Relaxed structures: Fd-3m MgCu2(111) on Fddd TiGe2(001)

1 cell of MgCu2(111) on 1 of TiGe2(001), with [1-10] along [110]; the film is strained by +2.2% and +1.1% in the plane and −1.0% along its normal. The learned potential PET-MAD placed the film on the substrate, for up to three pairs of terminations. DFT then relaxed up to 6 Å on each side of the interface, with the rest of the substrate held and the rest of the film rigid, and the same atoms of each slab alone.

The interface (12 Cu, 12 Ge, 6 Mg and 6 Ti atoms), relaxed in r2SCAN+rVV10:
36
Lattice="4.9729 0 0 2.4436 4.3312 0 0 0 38.4" pbc="T T F"
Ge 2.481 1.595 7.694
Ge 4.94 2.739 7.7
Ti 2.443 4.328 7.859
Ge 4.912 1.434 9.938
Ge 2.506 2.889 9.938
Ti 4.93 4.33 9.882
Ge 1.262 0.734 12.076
Ti 3.708 2.166 12.095
Ge 6.152 3.595 12.075
Ge 3.723 0.713 14.258
Ti 6.194 2.166 14.269
Ge 3.693 3.619 14.259
Ti 4.97 0.002 16.433
Ge 2.469 1.429 16.464
Ge 4.941 2.9 16.462
Ge 4.973 1.435 18.63
Ge 2.436 2.909 18.636
Ti 2.483 0.003 18.667
Cu 3.696 2.176 20.55
Cu 6.195 2.179 20.59
Cu 2.441 4.325 20.666
Mg 2.478 0.013 21.909
Cu 4.93 1.496 22.559
Mg 2.439 2.886 23.012
Cu 1.205 0.736 24.502
Cu 3.694 0.739 24.506
Cu 4.913 2.92 24.524
Mg 2.43 2.918 26.012
Cu 2.454 0.026 26.481
Mg 4.922 1.468 26.938
Cu 2.432 1.468 28.449
Cu 3.654 3.632 28.447
Cu 6.143 3.63 28.451
Mg 4.923 1.467 29.92
Cu 2.417 2.91 30.42
Mg 2.442 0.02 30.793

The strained slab of Fd-3m MgCu2(111) alone (12 Cu and 6 Mg atoms), relaxed in r2SCAN+rVV10:
18
Lattice="4.9729 0 0 2.4436 4.3312 0 0 0 24" pbc="T T F"
Cu 4.943 0.006 6.956
Cu 3.658 2.206 6.955
Cu 6.189 2.208 6.963
Mg 2.459 0.03 8.176
Cu 4.931 1.476 8.827
Mg 2.419 2.912 9.315
Cu 1.2 0.745 10.77
Cu 3.68 0.747 10.77
Cu 4.903 2.919 10.769
Mg 2.426 2.921 12.273
Cu 2.451 0.029 12.743
Mg 4.918 1.471 13.2
Cu 2.428 1.472 14.71
Cu 3.651 3.635 14.709
Cu 6.139 3.633 14.712
Mg 4.919 1.47 16.181
Cu 2.414 2.913 16.682
Mg 2.438 0.023 17.055

The interface (12 Cu, 12 Ge, 6 Mg and 6 Ti atoms), relaxed in r2SCAN+rVV10:
36
Lattice="4.9729 0 0 2.4436 4.3312 0 0 0 36" pbc="T T F"
Ge 2.481 1.595 6.502
Ge 4.94 2.739 6.507
Ti 2.443 4.328 6.666
Ge 4.912 1.434 8.746
Ge 2.506 2.889 8.746
Ti 4.93 4.33 8.689
Ge 1.262 0.734 10.883
Ti 3.708 2.166 10.902
Ge 6.152 3.595 10.883
Ge 3.732 0.711 13.065
Ti 6.197 2.17 13.073
Ge 3.696 3.615 13.075
Ge 2.522 1.448 15.244
Ge 4.887 2.866 15.273
Ti 2.429 4.297 15.255
Ti 2.525 0.037 17.328
Ge 1.335 2.24 17.68
Ge 5.033 0.109 17.935
Mg 3.73 2.22 19.364
Cu 6.132 3.671 19.809
Mg 1.282 0.738 20.424
Cu 3.73 0.747 21.816
Cu 2.455 2.904 21.801
Cu 4.949 2.905 21.794
Mg 1.236 0.743 23.335
Cu 3.707 2.197 23.796
Mg 6.17 3.629 24.264
Cu 2.474 1.476 25.778
Cu 4.953 1.475 25.776
Cu 3.692 3.635 25.776
Mg 6.176 3.635 27.233
Cu 1.228 0.749 27.724
Mg 3.695 2.187 28.344
Cu 2.495 0.006 29.607
Cu 4.938 0.01 29.607
Cu 6.178 2.217 29.607

The strained slab of Fd-3m MgCu2(111) alone (12 Cu and 6 Mg atoms), relaxed in r2SCAN+rVV10:
18
Lattice="4.9729 0 0 2.4436 4.3312 0 0 0 24" pbc="T T F"
Mg 3.683 2.189 6.931
Cu 6.164 3.64 7.322
Mg 1.217 0.748 7.835
Cu 3.704 0.747 9.292
Cu 2.438 2.915 9.291
Cu 4.926 2.914 9.287
Mg 1.217 0.748 10.782
Cu 3.686 2.191 11.258
Mg 6.167 3.639 11.734
Cu 2.462 1.476 13.23
Cu 4.941 1.475 13.228
Cu 3.68 3.635 13.228
Mg 6.164 3.635 14.685
Cu 1.216 0.749 15.176
Mg 3.683 2.187 15.795
Cu 2.483 0.006 17.058
Cu 4.926 0.01 17.059
Cu 6.166 2.217 17.058

The interface (12 Cu, 12 Ge, 6 Mg and 6 Ti atoms), relaxed in r2SCAN+rVV10:
36
Lattice="4.9729 0 0 2.4436 4.3312 0 0 0 38.4" pbc="T T F"
Ge 2.481 1.595 7.538
Ge 4.94 2.739 7.544
Ti 2.443 4.328 7.703
Ti 4.93 4.33 9.726
Ge 4.912 1.434 9.783
Ge 2.506 2.889 9.783
Ge 1.262 0.734 11.92
Ti 3.708 2.166 11.939
Ge 6.152 3.595 11.919
Ge 3.742 0.714 14.102
Ti 1.227 2.165 14.11
Ge 3.683 3.614 14.102
Ti 0.007 0 16.294
Ge 2.474 1.414 16.291
Ge 4.956 2.915 16.287
Ge 4.958 1.543 18.467
Ge 2.471 2.794 18.466
Ti 4.931 4.323 18.53
Cu 4.964 0.015 20.271
Cu 6.193 2.186 20.639
Mg 3.712 2.205 20.851
Cu 2.495 0.025 21.238
Mg 4.92 0.131 22.762
Cu 2.316 1.64 23.044
Mg 4.885 3.058 23.667
Cu 1.139 0.915 25.098
Cu 3.616 0.921 25.061
Cu 2.362 3.072 25.093
Mg 4.839 3.081 26.577
Cu 4.864 0.194 27.081
Mg 2.36 1.634 27.51
Cu 4.845 1.636 29.041
Cu 3.579 3.802 29.043
Cu 6.069 3.804 29.043
Mg 2.352 1.631 30.456
Cu 4.825 3.078 30.944

The strained slab of Fd-3m MgCu2(111) alone (12 Cu and 6 Mg atoms), relaxed in r2SCAN+rVV10:
18
Lattice="4.9729 0 0 2.4436 4.3312 0 0 0 25.6" pbc="T T F"
Mg 4.887 0.184 7.281
Cu 2.402 0.165 8.526
Cu 3.64 2.361 8.527
Cu 6.092 2.362 8.526
Mg 4.887 0.184 10.091
Cu 2.383 1.626 10.492
Mg 4.854 3.069 10.996
Cu 1.148 0.905 12.486
Cu 3.631 0.903 12.487
Cu 2.367 3.068 12.488
Mg 4.856 3.069 13.97
Cu 4.881 0.182 14.473
Mg 2.377 1.622 14.902
Cu 4.862 1.624 16.433
Cu 3.596 3.79 16.435
Cu 6.086 3.792 16.436
Mg 2.369 1.619 17.848
Cu 4.842 3.066 18.337
